Relaxed point defects in In6Li6Mg6Te17Se (P1)

Each is one defect in a periodic cell, named by the atoms that it adds and removes. Nearby atoms may have rearranged, and its site needn't be the most stable one. Unless it was free, the lattice is the bulk crystal's, which may come from another functional.

Mg in place of one Te atom (In12Li12Mg13Se2Te33, charge +2), relaxed in r2SCAN:
72
Lattice="13.6523 0.0158 0.0086 -0.0094 0.0072 -14.8722 -6.8194 11.7817 7.4261" pbc="T T T"
Te 2.298 2.642 -11.975
Te 11.346 2.554 -12
Te 6.95 2.658 -11.981
In -0.005 1.272 -11.139
Mg 4.624 1.355 -11.128
Li 2.449 5.257 -11.073
Mg -1.657 4.854 -10.784
Li 9.14 1.307 -10.732
Te 6.981 5.277 -8.561
Te -0.007 1.302 -8.272
Te 4.618 1.325 -8.297
Te 2.324 5.263 -8.302
Te -4.46 9.09 -8.299
Se 9.117 1.343 -8.239
Te -2.259 5.2 -8.184
Te 0.119 9.223 -8.188
Te 4.544 9.243 -8.237
In 7.076 2.642 -7.546
Mg 4.693 6.555 -7.483
Li 9.128 6.54 -7.357
In 6.932 10.426 -7.418
Li 11.155 2.531 -7.333
Mg 2.31 2.639 -7.339
In 0.009 6.522 -7.328
Mg -2.272 10.453 -7.317
Li 2.346 10.804 -7.341
Te 6.989 2.604 -4.643
Te 4.598 6.549 -4.648
Te 2.342 10.601 -4.575
Te 2.333 2.615 -4.548
Te 11.346 2.612 -4.529
Te 0.056 6.527 -4.478
Te 9.201 6.619 -4.536
Te 6.939 10.4 -4.545
Te -2.261 10.47 -4.513
In 6.881 5.251 -3.793
In -0.019 1.375 -3.655
Mg 4.659 1.355 -3.687
Li 2.374 5.227 -3.659
Mg 4.533 9.193 -3.682
In 0.128 9.25 -3.707
Mg -2.24 5.145 -3.565
Li -4.456 9.194 -3.441
Li 9.198 1.312 -3.314
Li 9.117 6.606 -1.904
Te 4.625 1.332 -0.853
Te 2.242 5.253 -0.884
Te 4.491 9.231 -0.864
Te -0.021 1.336 -0.804
Se 9.116 1.356 -0.826
Te 6.853 5.231 -0.826
Te 0.111 9.221 -0.84
Te -2.46 5.248 -0.612
Te -4.527 8.932 -0.496
In 7.062 2.453 0.105
Li 11.159 2.48 0.085
Mg 2.303 2.635 0.114
In -0.051 6.567 0.06
Mg 4.485 6.629 0.144
In 6.796 10.443 0.078
Mg -2.209 10.462 0.098
Li 2.302 10.804 0.129
Mg 8.957 6.397 0.973
Te 4.707 6.536 2.886
Te 0.14 6.582 2.894
Te -2.157 10.484 2.878
Te 6.84 10.471 2.911
Te 2.361 10.595 2.894
In 7.393 5.527 3.318
Mg 4.509 9.144 3.83
In 0.174 9.27 3.85
Li -4.453 9.686 3.99

Mg in place of one Te atom (In12Li12Mg13Se2Te33, charge +4), relaxed in r2SCAN:
72
Lattice="13.6523 0.0158 0.0086 -0.0094 0.0072 -14.8722 -6.8194 11.7817 7.4261" pbc="T T T"
Te 6.998 2.549 -12.046
Te 11.379 2.49 -12.022
Te 2.319 2.655 -12.002
Mg 4.607 1.263 -11.213
Li 2.168 5.309 -11.188
In 0.033 1.233 -11.145
In 6.136 4.89 -10.915
Mg -1.657 4.727 -10.73
Li 9.254 1.32 -10.625
Te 4.636 1.571 -8.395
Te 2.254 5.293 -8.399
Te -0.039 1.319 -8.289
Te 6.866 5.301 -8.281
Te -4.497 9.088 -8.309
Se 9.127 1.366 -8.168
Te -2.301 5.197 -8.177
Te 0.129 9.219 -8.213
Te 4.509 9.267 -8.17
In 7.103 2.594 -7.368
Mg 2.229 2.692 -7.375
In -0.034 6.524 -7.354
In 6.921 10.443 -7.394
Li 11.174 2.542 -7.276
Mg 4.5 6.61 -7.342
Mg -2.277 10.387 -7.341
Li 2.319 10.806 -7.258
Li 9.198 6.622 -7.241
Te 2.31 2.574 -4.604
Te 4.529 6.565 -4.567
Te 6.941 2.516 -4.541
Te 11.33 2.608 -4.505
Te 0.049 6.513 -4.512
Te 9.115 6.532 -4.453
Te -2.261 10.403 -4.547
Te 6.957 10.373 -4.542
Te 2.321 10.639 -4.491
Mg 4.571 1.253 -3.759
In -0.04 1.374 -3.658
Li 2.338 5.175 -3.747
In 6.777 5.193 -3.709
In 0.128 9.217 -3.723
Mg 4.54 9.222 -3.654
Mg -2.252 5.155 -3.579
Li -4.451 9.129 -3.54
Li 9.219 1.293 -3.259
Li 9.147 6.634 -1.689
Te 2.534 5.096 -0.979
Te 4.625 1.229 -0.924
Te 6.933 5.215 -0.851
Te -0.055 1.34 -0.81
Se 9.118 1.328 -0.771
Te 0.076 9.135 -0.825
Te 4.57 9.232 -0.837
Te -2.26 5.313 -0.654
Te -4.376 9.182 -0.689
In 0.284 6.353 -0.187
In 7.021 2.502 -0.085
Mg -2.161 10.787 -0.118
Mg 4.678 6.603 0.021
Mg 2.319 2.496 0.095
Li 11.14 2.537 0.081
In 6.864 10.48 0.11
Li 2.325 10.775 0.072
Mg -2.342 7.824 0.852
Te -0.243 6.67 2.69
Te -2.16 10.318 2.699
Te 4.466 6.676 2.822
Te 2.379 10.599 2.842
Te 6.868 10.458 2.927
In 0.237 9.289 3.853
Mg 4.524 9.286 3.945
Li -4.45 9.71 4.012

Mg in place of one Te atom (In12Li12Mg13Se2Te33, charge -2), relaxed in r2SCAN:
72
Lattice="13.6523 0.0158 0.0086 -0.0094 0.0072 -14.8722 -6.8194 11.7817 7.4261" pbc="T T T"
Te 2.389 2.757 -12.183
Te 11.543 2.606 -12.113
Te 6.996 2.505 -11.982
Mg 4.505 1.296 -11.257
Mg -2.225 5.091 -11.105
In 6.985 5.213 -11.06
Li 2.451 5.257 -11.097
Li 9.516 1.36 -10.743
In 0.139 1.802 -10.518
Te 3.967 1.115 -8.552
Te 0.142 9.188 -8.371
Te -2.045 4.929 -8.262
Te 6.947 4.914 -8.269
Te 2.376 5.121 -8.297
Te -4.483 9.157 -8.257
Se 9.823 1.436 -8.23
Te 4.629 9.157 -8.144
In 6.935 1.678 -7.766
Mg 1.72 2.319 -7.708
Mg 12.138 2.033 -7.571
In 0.108 6.506 -7.455
Li 9.182 6.51 -7.544
Mg 4.754 6.434 -7.361
Mg -2.215 10.446 -7.43
Li 2.387 10.769 -7.355
In 6.958 10.505 -7.191
Li 9.344 3.446 -6.631
Te 2.288 2.541 -4.801
Te 11.576 2.536 -4.682
Te 7.027 2.57 -4.676
Te 9.259 6.392 -4.736
Te 0.162 6.563 -4.605
Te 4.727 6.595 -4.553
Te -2.185 10.391 -4.649
Te 2.461 10.596 -4.56
Te 7.013 10.711 -4.387
Mg 4.666 1.313 -3.881
Li 2.455 5.176 -3.791
Mg -2.135 5.158 -3.676
In 6.989 5.176 -3.68
In 0.213 9.278 -3.719
In 0.147 1.173 -3.605
Li -4.495 9.025 -3.612
Mg 4.73 9.277 -3.565
Li 9.194 1.307 -3.355
Te 4.663 1.324 -0.994
Te 2.448 5.363 -0.994
Te -2.21 5.261 -0.906
Te -4.795 9.112 -0.86
Te 0.104 9.303 -0.86
Se 9.151 1.348 -0.831
Te 0.002 1.374 -0.809
Te 6.98 5.234 -0.815
Te 4.677 9.319 -0.787
In 0.07 6.56 -0.054
Mg -2.48 10.325 -0.137
In 7.077 2.533 0.022
Li 11.183 2.618 0.039
Mg 2.365 2.721 -0.028
Li 2.536 10.848 0.024
Mg 4.716 6.709 0.09
In 6.922 11.105 0.093
Li 9.241 6.629 0.183
Te -2.193 10.43 2.72
Te 0.121 6.512 2.814
Te 4.705 6.568 2.899
Te 9.246 6.555 2.945
Te 2.447 10.556 2.856
Te 6.98 10.337 2.986
In 0.169 9.219 3.618
Li -4.385 9.118 3.885
Mg 4.632 9.187 3.92

Mg in place of one Te atom (In12Li12Mg13Se2Te33, charge -4), relaxed in r2SCAN:
72
Lattice="13.6523 0.0158 0.0086 -0.0094 0.0072 -14.8722 -6.8194 11.7817 7.4261" pbc="T T T"
Te 2.346 2.732 -12.161
Te 11.587 2.604 -12.051
Te 6.979 2.466 -11.922
Mg 4.436 1.332 -11.145
Mg -2.251 5.088 -11.089
Li 2.421 5.226 -11.09
In 6.974 5.193 -11.065
Li 9.596 1.376 -10.662
In 0.156 1.587 -10.287
Te 3.815 1.198 -8.444
Te -4.406 9.118 -8.408
Te 6.932 4.896 -8.268
Te -2.184 5.19 -8.254
Te 2.382 5.207 -8.286
Te 4.616 9.138 -8.293
Te 0.172 9.261 -8.347
Se 9.931 1.501 -8.146
In 6.962 1.61 -7.771
Mg 12.269 2.35 -7.471
Mg 1.515 2.493 -7.465
In 0.1 6.557 -7.469
Li 9.111 6.573 -7.542
Mg 4.741 6.466 -7.408
Mg -2.225 10.422 -7.403
Li 2.45 10.751 -7.353
In 6.986 10.332 -7.279
Li 9.387 3.556 -6.661
Te 7.036 2.543 -4.665
Te 9.228 6.387 -4.74
Te 2.359 2.629 -4.613
Te 11.502 2.611 -4.552
Te 0.137 6.599 -4.598
Te 4.713 6.55 -4.598
Te -2.203 10.427 -4.615
Te 2.477 10.607 -4.555
Te 6.996 10.597 -4.525
Mg 4.676 1.322 -3.808
In 0.132 1.203 -3.656
Li 2.425 5.238 -3.728
In 6.97 5.155 -3.684
In 0.21 9.309 -3.711
Mg -2.157 5.207 -3.622
Li -4.518 9.001 -3.622
Mg 4.742 9.214 -3.599
Li 9.221 1.322 -3.33
Te 2.382 5.287 -0.959
Te 4.661 1.296 -0.938
Te -2.141 5.169 -0.864
Te -4.621 8.906 -0.906
Te 4.646 9.145 -0.853
Te 0.128 9.346 -0.851
Te 0.009 1.242 -0.839
Se 9.167 1.334 -0.8
Te 6.965 5.164 -0.818
In 7.015 11.16 -0.484
Mg -2.5 10.374 -0.169
Mg 2.299 2.641 0.011
In 0.062 6.6 -0.021
Li 2.677 10.863 -0.001
In 7.078 2.474 0.076
Li 11.253 2.533 0.119
Li 9.284 6.482 0.149
Mg 4.664 6.594 0.07
Te -2.179 10.465 2.708
Te 0.102 6.55 2.848
Te 6.958 10.444 2.75
Te 2.456 10.575 2.839
Te 4.688 6.536 2.886
Te 9.215 6.535 2.902
In 0.173 9.262 3.634
Li -4.476 9.166 3.728
Mg 4.722 9.214 3.78

Mg in place of one Te atom (In12Li12Mg13Se2Te33, charge +3, atomic moments summing to 0.6 μB), relaxed in r2SCAN:
72
Lattice="13.6523 0.0158 0.0086 -0.0094 0.0072 -14.8722 -6.8194 11.7817 7.4261" pbc="T T T"
Te 11.358 2.471 -12.012
Te 2.326 2.63 -11.992
Te 6.99 2.633 -12.043
Mg 4.695 1.249 -11.262
In 0.029 1.231 -11.155
Li 2.151 5.342 -11.234
Mg -1.719 4.738 -10.757
Li 9.149 1.339 -10.642
In 5.413 4.594 -10.611
Te 4.692 1.56 -8.413
Te 2.339 5.302 -8.418
Te -0.021 1.331 -8.294
Te 6.974 5.362 -8.29
Te -4.487 9.101 -8.326
Se 9.11 1.372 -8.168
Te -2.264 5.209 -8.182
Te 0.146 9.211 -8.228
Te 4.515 9.253 -8.175
Mg 2.284 2.681 -7.428
In 7.138 2.714 -7.37
In 0.034 6.503 -7.388
Mg -2.263 10.389 -7.361
In 6.917 10.447 -7.426
Li 11.17 2.538 -7.316
Mg 4.637 6.587 -7.311
Li 2.337 10.806 -7.257
Li 9.243 6.648 -7.202
Te 2.318 2.561 -4.643
Te -2.266 10.367 -4.563
Te 6.952 10.373 -4.567
Te 6.94 2.528 -4.534
Te 11.337 2.605 -4.53
Te 0.066 6.489 -4.538
Te 4.526 6.56 -4.539
Te 2.325 10.628 -4.486
Te 9.114 6.54 -4.422
Mg 4.577 1.263 -3.741
In -0.028 1.372 -3.669
Li 2.34 5.149 -3.749
In 6.778 5.19 -3.672
In 0.132 9.195 -3.75
Mg 4.545 9.217 -3.651
Mg -2.25 5.156 -3.601
Li -4.469 9.132 -3.543
Li 9.21 1.34 -3.25
Li 9.15 6.657 -1.636
Te 2.568 5.088 -0.983
Te 4.657 1.234 -0.918
Se 9.14 1.324 -0.774
Te -0.034 1.357 -0.816
Te 6.952 5.203 -0.827
Te 0.08 9.118 -0.838
Te 4.588 9.234 -0.84
Te -2.235 5.3 -0.686
Te -4.352 9.233 -0.704
In 0.316 6.333 -0.178
Mg -2.119 10.817 -0.079
In 7.06 2.486 0.02
Mg 2.353 2.491 0.105
Li 11.144 2.529 0.094
Mg 4.709 6.604 0.073
In 6.865 10.493 0.123
Li 2.332 10.788 0.08
Mg -2.315 7.831 0.772
Te -0.294 6.688 2.675
Te -2.172 10.336 2.717
Te 4.365 6.74 2.79
Te 6.847 10.454 2.936
Te 2.358 10.67 2.855
In 0.236 9.309 3.84
Mg 4.475 9.258 3.922
Li -4.471 9.598 3.959

Mg in place of one Te atom (In12Li12Mg13Se2Te33, charge -3, atomic moments summing to 0.4 μB), relaxed in r2SCAN:
72
Lattice="13.6523 0.0158 0.0086 -0.0094 0.0072 -14.8722 -6.8194 11.7817 7.4261" pbc="T T T"
Te 2.355 2.722 -12.173
Te 11.544 2.604 -12.115
Te 6.983 2.484 -11.943
Mg 4.463 1.315 -11.177
Mg -2.241 5.084 -11.113
Li 2.437 5.221 -11.106
In 6.984 5.202 -11.057
Li 9.557 1.378 -10.701
In 0.113 1.653 -10.445
Te 3.889 1.195 -8.468
Te 0.154 9.234 -8.364
Te 6.942 4.891 -8.267
Te -2.127 5.083 -8.272
Te 2.38 5.182 -8.304
Te -4.457 9.143 -8.313
Se 9.918 1.477 -8.188
Te 4.631 9.144 -8.206
In 6.972 1.624 -7.773
Mg 1.601 2.444 -7.556
Mg 12.248 2.234 -7.531
In 0.101 6.54 -7.472
Li 9.145 6.533 -7.539
Mg 4.754 6.441 -7.385
Mg -2.222 10.436 -7.407
Li 2.417 10.758 -7.351
In 6.963 10.448 -7.248
Li 9.391 3.481 -6.626
Te 2.346 2.577 -4.684
Te 7.05 2.555 -4.677
Te 9.251 6.39 -4.735
Te 11.544 2.566 -4.612
Te 0.157 6.579 -4.61
Te 4.724 6.56 -4.577
Te -2.192 10.413 -4.622
Te 2.467 10.606 -4.554
Te 6.997 10.616 -4.469
Mg 4.694 1.307 -3.841
Li 2.446 5.198 -3.761
Mg -2.135 5.177 -3.659
In 6.99 5.164 -3.682
In 0.213 9.287 -3.714
In 0.15 1.184 -3.635
Li -4.499 9.008 -3.623
Mg 4.719 9.23 -3.587
Li 9.215 1.312 -3.341
Te 4.666 1.307 -0.963
Te 2.413 5.326 -0.975
Te -2.188 5.235 -0.896
Te -4.731 9.03 -0.896
Te 0.106 9.33 -0.855
Te 0.003 1.328 -0.825
Se 9.155 1.336 -0.814
Te 6.972 5.194 -0.818
Te 4.648 9.217 -0.829
Mg -2.507 10.368 -0.161
In 6.929 11.132 -0.147
Mg 2.342 2.683 -0.008
In 0.063 6.584 -0.042
Li 2.607 10.863 0.002
In 7.078 2.499 0.059
Li 11.202 2.602 0.055
Mg 4.69 6.645 0.083
Li 9.248 6.576 0.159
Te -2.185 10.439 2.712
Te 0.115 6.526 2.826
Te 2.455 10.562 2.845
Te 4.696 6.545 2.898
Te 9.228 6.547 2.918
Te 6.974 10.378 2.884
In 0.172 9.238 3.62
Li -4.424 9.137 3.827
Mg 4.675 9.196 3.857

In in place of one Se atom (In13Li12Mg12SeTe34, charge +1), relaxed in r2SCAN:
72
Lattice="13.6523 0.0158 0.0086 -0.0094 0.0072 -14.8722 -6.8194 11.7817 7.4261" pbc="T T T"
Li 9.15 1.293 -12.855
Te 2.275 2.65 -12.002
Te 6.781 2.693 -12.013
Te 11.325 2.654 -11.95
In -0.054 1.344 -11.15
Li 2.345 5.265 -11.093
Mg 4.494 1.315 -11.006
Mg -2.287 5.249 -11.036
In 6.943 5.403 -11.002
In 7.776 0.489 -9.783
Te 0.034 1.349 -8.289
Te -2.318 5.234 -8.271
Te 2.342 5.288 -8.341
Te -4.477 9.175 -8.342
Te 0.066 9.202 -8.291
Te 4.562 9.282 -8.258
Te 4.737 1.401 -8.227
Te 6.883 5.252 -8.229
In -0.02 6.495 -7.459
Li 2.285 10.678 -7.472
In 7.652 2.464 -7.368
Mg 2.378 2.661 -7.376
Mg 4.62 6.623 -7.374
Li 9.118 6.63 -7.356
Mg -2.275 10.455 -7.355
In 6.943 10.499 -7.439
Li 11.578 2.778 -7.201
Te 2.381 10.392 -4.651
Te 2.303 2.643 -4.578
Te 0.052 6.412 -4.601
Te 4.593 6.524 -4.578
Te 9.168 6.604 -4.617
Te -2.185 10.476 -4.561
Te 6.959 10.474 -4.58
Te 11.27 2.554 -4.521
Te 6.986 2.578 -4.433
In 0.094 9.067 -3.769
Mg 4.615 1.33 -3.734
In -0.031 1.366 -3.696
In 6.944 5.263 -3.726
Mg 4.664 9.138 -3.666
Mg -2.33 5.177 -3.634
Li 2.374 5.225 -3.627
Li -4.437 9.117 -3.614
Li 9.161 1.358 -3.086
Te 4.557 1.318 -0.89
Te -2.271 5.233 -0.864
Te 2.362 5.298 -0.869
Te 6.941 5.318 -0.856
Te -4.46 9.113 -0.891
Te 0.09 9.208 -0.891
Te 4.644 9.231 -0.865
Te -0.064 1.395 -0.836
Se 9.062 1.392 -0.528
In 6.881 2.649 -0.033
In -0.019 6.493 0.022
Mg -2.291 10.522 0.025
Mg 2.27 2.671 0.08
Li 11.222 2.684 0.104
Mg 4.644 6.598 0.118
Li 9.222 6.587 0.137
In 6.999 10.467 0.055
Li 2.401 10.092 0.365
Te 9.184 6.601 2.844
Te -2.24 10.472 2.825
Te 0.067 6.547 2.863
Te 4.6 6.584 2.901
Te 6.919 10.469 2.892
Te 2.328 10.662 2.973
In 0.088 9.234 3.726
Li -4.451 9.135 3.812
Mg 4.554 9.223 3.818

In in place of one Se atom (In13Li12Mg12SeTe34, charge +5), loosely relaxed in r2SCAN:
72
Lattice="13.6523 0.0158 0.0086 -0.0094 0.0072 -14.8722 -6.8194 11.7817 7.4261" pbc="T T T"
Li 9.144 1.255 -12.684
Te 2.125 2.662 -12.141
Te 6.788 2.55 -12.008
Mg 4.408 1.291 -11.32
In 6.807 5.268 -11.333
In -0.033 1.206 -11.21
Mg -2.353 5.304 -11.149
Li 2.193 5.192 -11.046
Te 11.097 2.464 -10.915
Te 4.676 1.181 -8.426
Te 6.861 5.339 -8.422
Te -4.524 9.058 -8.37
Te 4.448 9.212 -8.356
Te 0.085 9.331 -8.368
Te 0.3 1.082 -8.324
Te 2.198 5.175 -8.265
Te -2.293 5.588 -8.296
In 11.809 2.876 -8.079
In 6.852 10.373 -7.588
Mg 2.488 2.539 -7.367
Mg 4.499 6.614 -7.431
Mg -2.342 10.405 -7.393
Li 2.293 10.676 -7.404
In 0.08 6.781 -7.342
In 6.332 2.978 -7.195
Li 8.985 6.62 -7.22
Li 0.221 4.041 -5.573
Te 11.473 2.63 -5.077
Te 4.545 6.439 -4.659
Te 2.33 10.402 -4.655
Te 6.809 10.406 -4.728
Te 6.955 2.54 -4.554
Te 2.316 2.577 -4.582
Te 9.085 6.539 -4.588
Te -2.35 10.407 -4.606
Te 0.003 6.577 -4.53
In -0.03 1.137 -3.88
Mg 4.62 1.207 -3.67
Mg -2.362 5.216 -3.684
In 6.856 5.274 -3.671
Li -4.602 9.095 -3.731
Mg 4.537 9.067 -3.737
In 0.034 9.357 -3.668
Li 2.333 5.265 -3.648
Li 9.223 1.162 -3.07
Te -0.135 1.27 -1.044
Te 2.288 5.206 -0.962
Te -4.464 9.128 -1.028
Te 4.549 1.28 -0.889
Te -2.312 5.149 -0.925
Te 6.86 5.252 -0.859
Te 4.554 9.125 -0.938
Te 0.06 9.165 -0.853
Se 9.048 1.361 -0.521
Li 11.179 2.588 -0.29
Mg 2.183 2.589 -0.08
In -0.044 6.438 -0.076
In 6.865 2.61 0.024
Li 9.179 6.574 -0.04
Mg 4.515 6.503 0.056
In 6.913 10.116 0.078
Mg -2.294 10.312 0.128
Li 2.364 10.192 0.216
Te 9.084 6.532 2.705
Te 0.011 6.501 2.78
Te 4.421 6.464 2.836
Te 6.869 10.252 2.866
Te -2.332 10.396 2.869
Te 2.289 10.631 2.857
In 0.062 9.192 3.642
Mg 4.423 9.102 3.736
Li -4.488 8.984 3.817

In in place of one Se atom (In13Li12Mg12SeTe34, charge -1), relaxed in r2SCAN:
72
Lattice="13.6523 0.0158 0.0086 -0.0094 0.0072 -14.8722 -6.8194 11.7817 7.4261" pbc="T T T"
Li 9.145 1.279 -12.908
Te 6.849 2.619 -11.971
Te 2.298 2.703 -12.014
Te 11.332 2.647 -11.91
In 0.003 1.367 -11.16
In 6.939 5.358 -11.053
Mg 4.518 1.332 -10.988
Li 2.308 5.301 -11.014
Mg -2.276 5.266 -10.921
In 9.831 0.435 -9.383
Te -4.446 9.118 -8.37
Te 0.038 1.319 -8.281
Te 6.848 5.201 -8.284
Te 2.252 5.372 -8.251
Te 4.63 9.248 -8.307
Te 4.518 1.471 -8.218
Te 0.036 9.265 -8.211
Te -2.326 5.191 -8.15
In 7.479 2.237 -7.672
In 7.003 10.494 -7.467
Li 2.352 10.651 -7.527
Mg 4.627 6.586 -7.385
Mg -2.33 10.561 -7.396
Li 11.444 2.629 -7.272
Mg 2.281 2.757 -7.295
In -0.094 6.581 -7.288
Li 9.064 6.564 -7.339
Te 2.579 10.431 -4.748
Te 6.984 2.513 -4.573
Te 11.286 2.562 -4.555
Te 4.597 6.452 -4.582
Te 9.144 6.583 -4.599
Te -2.221 10.535 -4.622
Te 7.037 10.476 -4.591
Te 2.275 2.71 -4.496
Te 0.001 6.628 -4.443
In 6.952 5.156 -3.757
Mg 4.622 1.347 -3.735
In -0.046 1.372 -3.68
Mg 4.767 9.061 -3.705
In 0.186 9.384 -3.745
Li -4.367 9.088 -3.552
Mg -2.355 5.174 -3.534
Li 2.306 5.321 -3.45
Li 9.132 1.298 -3.182
Te 0.544 10.462 -1.204
Te 4.443 1.443 -0.884
Te 6.897 5.258 -0.885
Te 4.768 9.171 -0.891
Te -0.05 1.39 -0.817
Te -2.277 4.996 -0.842
Te -4.267 9.071 -0.817
Te 2.083 5.628 -0.743
Se 8.98 1.338 -0.583
In 6.834 2.621 0.038
Mg 4.563 6.479 0.019
In 7.133 10.423 0.031
Mg -2.027 10.539 0.009
Li 11.167 2.547 0.104
Mg 2.172 2.983 0.052
Li 9.262 6.417 0.057
In -0.684 7.254 0.055
Li 2.3 9.218 0.469
Te 4.601 6.539 2.839
Te 9.199 6.546 2.815
Te -2.175 10.477 2.833
Te 2.317 10.513 2.894
Te 6.949 10.469 2.879
Te 0.023 6.472 2.982
Li -4.407 9.106 3.755
In 0.085 9.107 3.811
Mg 4.58 9.172 3.762

In in place of one Se atom (In13Li12Mg12SeTe34, charge +2, atomic moments summing to 0.6 μB), relaxed in r2SCAN:
72
Lattice="13.6523 0.0158 0.0086 -0.0094 0.0072 -14.8722 -6.8194 11.7817 7.4261" pbc="T T T"
Li 9.143 1.309 -13.076
Te 6.855 2.608 -11.973
Te 2.245 2.652 -12.002
Te 11.276 2.613 -11.866
In -0.017 1.279 -11.106
Mg 4.489 1.269 -11.076
Li 2.33 5.249 -11.056
In 6.939 5.371 -11.076
Mg -2.289 5.306 -11.015
In 9.098 1.347 -9.947
Te 0.001 1.307 -8.265
Te 4.59 1.301 -8.287
Te 6.916 5.223 -8.272
Te -2.301 5.265 -8.257
Te 2.319 5.266 -8.312
Te -4.507 9.113 -8.346
Te 0.087 9.224 -8.267
Te 4.542 9.227 -8.23
In 7.177 2.433 -7.515
In -0.01 6.535 -7.41
Mg 4.611 6.562 -7.362
Mg -2.302 10.418 -7.39
In 6.929 10.457 -7.444
Li 2.311 10.675 -7.431
Mg 2.319 2.655 -7.337
Li 9.137 6.601 -7.297
Li 11.714 2.88 -7.123
Te 2.288 2.636 -4.55
Te 6.972 2.551 -4.561
Te 0.071 6.536 -4.564
Te 4.58 6.522 -4.573
Te 9.185 6.581 -4.578
Te -2.292 10.449 -4.596
Te 6.913 10.439 -4.582
Te 11.294 2.581 -4.5
Te 2.321 10.603 -4.433
In 6.942 5.244 -3.757
In -0.04 1.345 -3.671
Mg 4.604 1.313 -3.736
In 0.007 9.196 -3.679
Mg -2.273 5.199 -3.6
Li 2.345 5.234 -3.627
Li -4.501 9.092 -3.587
Mg 4.612 9.141 -3.647
Li 9.156 1.333 -3.202
Te 4.553 1.308 -0.884
Te 2.346 5.285 -0.873
Te 6.914 5.264 -0.877
Te -4.491 9.092 -0.878
Te 4.615 9.212 -0.851
Te -0.07 1.354 -0.811
Te -2.245 5.206 -0.829
Te 0.067 9.228 -0.837
Se 9.056 1.368 -0.642
In 6.886 2.611 -0.042
Li 11.204 2.645 0.039
In -0.007 6.515 0.034
Mg 2.255 2.665 0.073
Li 9.208 6.547 0.071
Mg 4.62 6.577 0.104
Mg -2.316 10.439 0.097
In 6.967 10.42 0.09
Li 2.378 10.193 0.312
Te 9.179 6.573 2.789
Te 0.074 6.532 2.876
Te 4.583 6.541 2.891
Te -2.26 10.441 2.883
Te 6.897 10.449 2.921
Te 2.336 10.617 2.956
In 0.094 9.223 3.748
Li -4.486 9.092 3.812
Mg 4.539 9.181 3.836

In in place of one Se atom (In13Li12Mg12SeTe34, charge +4, atomic moments summing to 0.5 μB), loosely relaxed in r2SCAN:
72
Lattice="13.6523 0.0158 0.0086 -0.0094 0.0072 -14.8722 -6.8194 11.7817 7.4261" pbc="T T T"
Li 9.121 1.201 -12.815
Te 2.201 2.658 -12.093
Te 6.833 2.571 -12.017
Te 11.189 2.521 -11.458
Mg 4.479 1.282 -11.306
In 6.843 5.295 -11.318
In -0.009 1.226 -11.234
Mg -2.292 5.302 -11.162
Li 2.244 5.209 -11.054
Te 4.641 1.19 -8.415
Te 6.906 5.352 -8.402
Te -4.532 9.062 -8.376
Te 4.489 9.245 -8.352
Te 0.075 9.271 -8.357
Te 0.11 1.204 -8.342
Te 2.296 5.195 -8.285
Te -2.249 5.397 -8.329
In 11.163 2.551 -8.219
In 6.884 10.41 -7.524
Mg 2.398 2.534 -7.413
In 0.079 6.678 -7.399
Mg 4.552 6.657 -7.402
Mg -2.342 10.398 -7.419
Li 2.293 10.666 -7.436
Li 9.134 6.594 -7.252
In 6.305 2.995 -7.19
Li -0.048 3.898 -5.784
Te 11.362 2.575 -4.86
Te 2.331 10.376 -4.671
Te 6.874 10.384 -4.669
Te 2.209 2.582 -4.618
Te -0.027 6.498 -4.568
Te 4.545 6.464 -4.629
Te 9.137 6.519 -4.585
Te -2.322 10.405 -4.628
Te 6.909 2.548 -4.55
In -0.118 1.189 -3.729
Mg 4.534 1.257 -3.699
Li 2.3 5.229 -3.69
In 6.876 5.293 -3.685
Li -4.536 9.065 -3.678
Mg 4.558 9.098 -3.714
In 0.043 9.264 -3.73
Mg -2.371 5.129 -3.591
Li 9.349 1.268 -3.119
Te 2.306 5.221 -0.971
Te -4.476 9.108 -0.972
Te -0.15 1.317 -0.896
Te 4.543 1.286 -0.904
Te 6.881 5.256 -0.865
Te 0.074 9.154 -0.896
Te 4.582 9.163 -0.915
Te -2.288 5.103 -0.836
Se 9.067 1.378 -0.555
In -0.026 6.444 -0.061
Mg 2.207 2.619 -0.024
In 6.876 2.602 0.001
Mg 4.54 6.53 0.043
Li 9.198 6.556 0.018
Mg -2.276 10.301 0.112
In 6.93 10.27 0.064
Li 11.172 2.608 0.189
Li 2.363 10.219 0.211
Te 0.063 6.538 2.789
Te 4.464 6.495 2.83
Te 9.123 6.566 2.755
Te 6.883 10.329 2.878
Te -2.298 10.424 2.859
Te 2.318 10.662 2.868
Mg 4.468 9.137 3.731
In 0.096 9.226 3.652
Li -4.485 9.049 3.806
